Relaxed crystal structures

HfCo2Al5 (I4/mmm), relaxed in r2SCAN:
{"group": "I4/mmm", "cell": {"a": 3.943, "c": 14.549}, "sites": [["Hf", "2a", 0, 0, 0], ["Co", "4e", 0, 0, 0.2411], ["Al", "2b", 0, 0, 0.5], ["Al", "8g", 0, 0.5, 0.1501]]}

TiCo2Al5 (I4/mmm), relaxed in r2SCAN:
{"group": "I4/mmm", "cell": {"a": 3.881, "c": 14.363}, "sites": [["Ti", "2a", 0, 0, 0], ["Co", "4e", 0, 0, 0.2427], ["Al", "2b", 0, 0, 0.5], ["Al", "8g", 0, 0.5, 0.1467]]}
